Relaxed structures: Al0.3125Ga0.6875As0.5625P0.4375/In0.25Al0.75P on In0.25Al0.75P(001)

Each layer is strained to the substrate's lattice, and an alloy is one quasirandom cell.

Bulk Al0.3125Ga0.6875As0.5625P0.4375, strained in its (001) plane (5 Al, 9 As, 11 Ga and 7 P atoms), relaxed in r2SCAN+rVV10:
32
Lattice="7.8758 0 0 0 7.8758 0 0 0 11.1063" pbc="T T T"
Ga 7.829 3.99 0.703
Ga 7.822 7.824 0.695
Ga 3.993 7.872 0.744
Ga 3.987 3.942 0.753
As 1.955 3.953 2.1
P 5.924 3.955 2.105
As 1.955 7.861 2.103
P 5.923 7.86 2.108
Al 5.958 1.972 3.42
Ga 1.922 1.978 3.507
Ga 1.968 5.898 3.55
Ga 5.909 5.905 3.465
As 3.964 1.976 4.848
P 7.85 1.978 4.85
P 3.961 5.898 4.845
P 7.851 5.9 4.847
Al 7.825 3.943 6.198
Ga 3.986 3.988 6.248
Al 3.943 7.823 6.212
Al 7.867 7.873 6.163
As 1.952 3.952 7.611
P 5.922 3.954 7.613
As 1.952 7.859 7.613
As 5.921 7.861 7.613
Al 1.97 1.97 9.023
Ga 5.908 2.012 8.971
Ga 5.954 5.865 9.017
Ga 1.92 5.903 9.072
As 3.959 1.976 10.428
As 7.857 1.977 10.426
As 3.958 5.9 10.425
P 7.853 5.899 10.423

A superlattice of the two layers (23 Al, 12 As, 18 Ga, 7 In and 36 P atoms), relaxed in r2SCAN:
96
Lattice="7.8758 0 0 0 7.8758 0 0 0 33.3347" pbc="T T T"
Ga 7.797 3.951 0.725
Ga 7.802 7.864 0.724
Ga 4.015 0.004 0.752
Ga 4.019 3.935 0.78
As 1.955 3.941 2.088
As 1.961 7.871 2.097
P 5.925 3.944 2.164
P 5.918 7.871 2.152
Ga 1.927 1.979 3.515
Al 5.952 1.969 3.471
Ga 1.967 5.895 3.538
Ga 5.913 5.908 3.494
As 3.954 1.975 4.877
P 7.862 1.977 4.869
P 3.953 5.898 4.855
P 7.863 5.9 4.86
Al 7.833 3.945 6.214
Al 3.938 7.819 6.231
Al 7.874 7.871 6.178
Ga 3.983 3.993 6.266
As 1.952 3.951 7.632
P 5.925 3.955 7.626
As 1.951 7.858 7.631
As 5.924 7.86 7.621
Al 1.969 1.966 9.039
Ga 5.912 2.01 8.986
Ga 5.957 5.867 9.031
Ga 1.917 5.904 9.088
As 3.958 1.967 10.437
As 7.861 1.975 10.448
As 3.956 5.907 10.434
P 7.855 5.9 10.444
Ga 7.836 3.991 11.834
Ga 7.826 7.821 11.829
Ga 3.982 3.941 11.851
Ga 3.993 7.87 11.873
As 1.976 3.956 13.227
P 5.906 3.954 13.202
As 1.958 7.857 13.246
P 5.924 7.856 13.237
Al 5.943 1.984 14.525
Ga 1.936 1.983 14.641
Ga 5.892 5.887 14.582
Ga 1.991 5.892 14.697
P 7.834 2.069 15.921
P 7.838 5.81 15.93
As 3.984 1.967 15.991
P 3.984 5.907 16.018
In 7.818 0.002 17.363
Al 7.826 3.939 17.36
Al 3.982 3.971 17.393
Al 3.989 7.842 17.4
P 1.957 3.946 18.613
P 2.057 7.872 18.704
P 5.912 3.935 18.813
P 5.813 0.004 18.906
In 1.98 1.993 20.206
Al 5.89 1.986 20.225
In 1.972 5.886 20.215
Al 5.897 5.891 20.197
P 4.049 5.896 21.65
P 7.76 5.906 21.64
P 4.03 1.979 21.684
P 7.779 1.971 21.661
Al 3.978 3.954 22.982
Al 7.825 3.952 22.983
Al 3.982 7.859 22.985
Al 7.828 7.863 22.985
P 1.975 4.036 24.235
P 1.969 7.78 24.257
P 5.905 0.001 24.391
P 5.891 3.938 24.369
In 1.99 1.982 25.708
Al 5.889 1.983 25.713
Al 1.986 5.893 25.696
Al 5.892 5.893 25.71
P 7.868 5.81 27.005
P 7.767 2.066 27.099
P 3.95 5.907 27.09
P 4.051 1.967 27.182
Al 3.981 3.956 28.477
Al 7.827 3.961 28.478
Al 3.987 7.857 28.482
In 7.821 7.852 28.487
P 1.967 3.94 29.715
P 2.07 0.001 29.811
P 5.901 3.958 29.912
P 5.799 7.862 30.008
In 1.984 1.996 31.316
Al 5.889 1.99 31.295
In 1.996 5.882 31.314
Al 5.881 5.89 31.316
P 7.764 1.972 32.731
P 7.773 5.906 32.721
P 4.05 1.988 32.77
P 4.045 5.889 32.785
